Relaxed structures: Pm-3m RuAl(110) on P6422 TaSi2(0001)

8 cells of RuAl(110) on 5 of TaSi2(0001), with [1-10] along [1-100]; the film is strained by +0.0% and −2.0% in the plane and +0.8% along its normal. The learned potential PET-MAD placed the film on the substrate, for up to three pairs of terminations. DFT then relaxed up to 6 Å on each side of the interface, with the rest of the substrate held and the rest of the film rigid, and the same atoms of each slab alone.

The interface (48 Al, 48 Ru, 60 Si and 30 Ta atoms), relaxed in r2SCAN+rVV10:
186
Lattice="0 8.2571 0 -11.918 -4.1285 0 0 0 38.4" pbc="T T F"
Si -8.379 -0.725 7.342
Si -3.612 -0.725 7.342
Si -10.694 0.728 7.341
Si -5.927 0.728 7.341
Si -1.16 0.728 7.341
Si -10.762 3.403 7.342
Si -5.995 3.403 7.342
Si -1.228 3.403 7.342
Si -8.311 4.857 7.341
Si -3.544 4.857 7.341
Ta -10.725 -2.064 7.449
Ta -5.958 -2.064 7.449
Ta -8.341 2.064 7.449
Ta -3.574 2.064 7.449
Ta -1.191 6.193 7.449
Si -9.531 -1.311 9.545
Si -4.764 -1.311 9.545
Ta -7.152 0 9.542
Ta -2.385 0 9.542
Si -9.536 1.307 9.545
Si -4.768 1.307 9.545
Si -0.001 1.307 9.545
Si -11.915 2.818 9.545
Si -7.148 2.818 9.545
Si -2.38 2.818 9.545
Ta -9.536 4.128 9.542
Ta -4.768 4.128 9.542
Ta -0.001 4.128 9.542
Si -7.152 5.436 9.545
Si -2.385 5.436 9.545
Si -10.778 -3.463 11.713
Ta -8.343 -2.064 11.709
Si -10.675 -0.662 11.711
Si -5.908 -0.662 11.711
Si -8.395 0.665 11.713
Si -3.627 0.665 11.713
Ta -10.726 2.064 11.709
Ta -5.959 2.064 11.709
Ta -1.192 2.064 11.709
Si -8.292 3.466 11.711
Si -3.525 3.466 11.711
Si -6.011 4.794 11.713
Si -1.244 4.794 11.713
Ta -3.576 6.193 11.709
Si -1.141 7.595 11.711
Ta -10.715 -2.063 13.885
Ta -5.959 -2.063 13.923
Si -8.378 -0.66 13.908
Si -3.649 -0.659 13.903
Si -10.656 0.66 13.883
Si -5.908 0.665 13.931
Si -1.144 0.661 13.88
Ta -8.329 2.065 13.905
Ta -3.59 2.065 13.905
Si -10.774 3.469 13.88
Si -6.011 3.465 13.931
Si -1.263 3.47 13.882
Si -8.269 4.789 13.903
Si -3.54 4.79 13.908
Ta -1.203 6.193 13.885
Si -0.014 1.278 16.021
Si -11.903 2.851 16.021
Ta 0 4.129 16.031
Si -9.521 -1.309 16.075
Si -4.774 -1.285 16.136
Ta -7.154 0.001 16.148
Ta -2.397 0.006 16.063
Si -9.533 1.271 16.067
Si -4.757 1.308 16.141
Si -7.162 2.823 16.141
Si -2.386 2.859 16.065
Ta -9.521 4.125 16.063
Ta -4.764 4.129 16.148
Si -7.144 5.416 16.136
Si -2.398 5.439 16.074
Ta -10.714 2.07 18.145
Ta -1.204 2.06 18.143
Si -10.804 -0.848 18.207
Si -1.116 4.978 18.205
Si -10.845 -3.43 18.252
Ta -8.376 -2.079 18.256
Ta -5.959 2.066 18.276
Ta -3.541 6.211 18.256
Si -1.073 7.56 18.251
Si -8.441 0.698 18.419
Si -3.432 0.741 18.365
Si -8.488 3.394 18.368
Si -3.474 3.433 18.418
Si -6.02 -0.693 18.457
Si -5.895 4.825 18.457
Ru -10.276 0.034 20.271
Ru -4.546 -0.009 20.273
Ru -7.365 4.14 20.273
Ru -1.631 4.099 20.274
Ru -7.398 0 20.428
Ru -1.585 0.007 20.415
Ru -10.324 4.124 20.413
Ru -4.513 4.132 20.427
Al -11.866 -2.059 20.639
Al -0.045 6.192 20.643
Al -5.955 -2.063 20.714
Al -3.017 2.038 20.657
Al -8.892 2.094 20.658
Al -8.915 -2.073 20.856
Al -5.955 2.066 20.89
Al -2.995 6.205 20.855
Al -11.914 -4.127 22.597
Al -11.914 0.002 22.579
Ru -10.432 2.056 22.647
Ru -1.477 2.076 22.647
Ru -7.419 -2.069 22.73
Ru -10.449 -2.049 22.698
Al -8.928 0.002 22.681
Al -5.955 0.011 22.711
Al -2.978 -0.001 22.68
Ru -7.474 2.073 22.724
Ru -4.435 2.059 22.723
Al -8.932 4.133 22.681
Al -5.954 4.121 22.711
Al -2.981 4.13 22.68
Ru -4.491 6.201 22.73
Ru -1.461 6.181 22.699
Al -8.94 -2.061 24.82
Al -5.955 -2.062 24.843
Ru -10.437 -0.005 24.788
Ru -7.452 0.006 24.812
Ru -4.457 0.006 24.812
Ru -1.476 -0.004 24.782
Al -11.894 2.069 24.809
Al -8.963 2.065 24.814
Al -5.955 2.066 24.82
Al -2.946 2.067 24.814
Al -0.016 2.063 24.809
Ru -10.434 4.136 24.782
Ru -7.452 4.127 24.812
Ru -4.458 4.126 24.812
Ru -1.472 4.137 24.788
Al -2.97 6.193 24.82
Al -11.914 -4.126 26.915
Ru -10.424 -2.062 26.929
Ru -7.444 -2.062 26.929
Al -11.914 0.002 26.915
Al -8.934 0.002 26.915
Al -5.955 0.002 26.915
Al -2.975 0.002 26.915
Ru -10.424 2.067 26.929
Ru -7.444 2.067 26.929
Ru -4.465 2.067 26.929
Ru -1.485 2.067 26.929
Al -8.934 4.131 26.915
Al -5.955 4.131 26.915
Al -2.975 4.131 26.915
Ru -4.465 6.195 26.929
Ru -1.485 6.195 26.929
Al -11.913 -2.064 29.047
Al -8.934 -2.064 29.047
Ru -10.424 0 29.013
Ru -7.444 0 29.013
Ru -4.465 0 29.013
Ru -1.485 0 29.013
Al -11.913 2.064 29.047
Al -8.934 2.064 29.047
Al -5.954 2.064 29.047
Al -2.975 2.064 29.047
Ru -10.424 4.128 29.013
Ru -7.444 4.128 29.013
Ru -4.465 4.128 29.013
Ru -1.485 4.128 29.013
Al -5.954 6.193 29.047
Al -2.975 6.193 29.047
Ru -10.422 -2.063 31.139
Ru -7.443 -2.063 31.139
Al -11.912 0.001 31.094
Al -8.932 0.001 31.094
Al -5.953 0.001 31.094
Al -2.973 0.001 31.094
Ru -10.422 2.065 31.139
Ru -7.443 2.065 31.139
Ru -4.463 2.065 31.139
Ru -1.484 2.065 31.139
Al -11.912 4.13 31.094
Al -8.932 4.13 31.094
Al -5.953 4.13 31.094
Al -2.973 4.13 31.094
Ru -4.463 6.194 31.139
Ru -1.484 6.194 31.139

The strained slab of Pm-3m RuAl(110) alone (48 Al and 48 Ru atoms), relaxed in r2SCAN+rVV10:
96
Lattice="0 8.2571 0 -11.918 -4.1285 0 0 0 24" pbc="T T F"
Ru -10.424 0.003 6.719
Ru -7.444 0.003 6.719
Ru -4.465 0.003 6.719
Ru -1.485 0.003 6.719
Ru -10.424 4.132 6.719
Ru -7.444 4.131 6.719
Ru -4.465 4.132 6.719
Ru -1.485 4.132 6.719
Al -11.914 -2.061 6.765
Al -8.933 -2.061 6.765
Al -5.955 -2.061 6.765
Al -11.913 2.068 6.765
Al -8.934 2.067 6.765
Al -5.954 2.067 6.765
Al -2.975 2.068 6.765
Al -2.975 6.196 6.765
Al -11.914 -4.126 8.824
Al -11.914 0.002 8.824
Al -8.934 0.002 8.824
Al -5.955 0.002 8.824
Al -2.975 0.002 8.824
Al -8.934 4.131 8.824
Al -5.955 4.131 8.824
Al -2.975 4.131 8.824
Ru -10.424 -2.062 8.853
Ru -7.444 -2.062 8.853
Ru -10.424 2.067 8.853
Ru -7.444 2.066 8.853
Ru -4.465 2.067 8.853
Ru -1.485 2.067 8.853
Ru -4.465 6.195 8.853
Ru -1.485 6.195 8.853
Al -11.914 -2.061 10.95
Al -8.934 -2.061 10.95
Al -5.955 -2.061 10.95
Ru -10.424 0.003 10.938
Ru -7.444 0.003 10.938
Ru -4.465 0.003 10.938
Ru -1.486 0.003 10.938
Al -11.914 2.068 10.95
Al -8.934 2.067 10.95
Al -5.955 2.068 10.95
Al -2.975 2.068 10.95
Ru -10.424 4.132 10.938
Ru -7.445 4.132 10.938
Ru -4.465 4.132 10.938
Ru -1.486 4.132 10.938
Al -2.975 6.196 10.95
Al -11.914 -4.124 13.048
Al -11.914 0.004 13.048
Al -8.935 0.004 13.048
Al -5.955 0.004 13.048
Al -2.976 0.004 13.048
Al -8.935 4.133 13.048
Al -5.955 4.133 13.048
Al -2.976 4.133 13.048
Ru -10.424 -2.06 13.063
Ru -7.445 -2.06 13.063
Ru -10.424 2.068 13.063
Ru -7.445 2.068 13.063
Ru -4.465 2.068 13.063
Ru -1.486 2.068 13.063
Ru -4.465 6.197 13.063
Ru -1.486 6.197 13.063
Ru -10.424 0.001 15.146
Ru -7.445 0.001 15.146
Ru -4.465 0.001 15.146
Ru -1.486 0.001 15.146
Ru -10.424 4.13 15.146
Ru -7.445 4.13 15.146
Ru -4.465 4.13 15.146
Ru -1.486 4.13 15.146
Al -11.914 -2.062 15.181
Al -8.934 -2.062 15.181
Al -5.955 -2.062 15.181
Al -11.914 2.066 15.181
Al -8.934 2.066 15.181
Al -5.955 2.066 15.181
Al -2.975 2.066 15.181
Al -2.975 6.195 15.181
Al -11.912 -4.125 17.228
Al -11.912 0.003 17.228
Al -8.933 0.003 17.228
Al -5.953 0.003 17.228
Al -2.974 0.003 17.228
Al -8.933 4.132 17.228
Al -5.953 4.132 17.228
Al -2.974 4.132 17.228
Ru -10.423 -2.061 17.272
Ru -7.443 -2.061 17.272
Ru -10.423 2.067 17.272
Ru -7.443 2.067 17.272
Ru -4.464 2.067 17.272
Ru -1.484 2.067 17.272
Ru -4.464 6.196 17.272
Ru -1.484 6.196 17.272
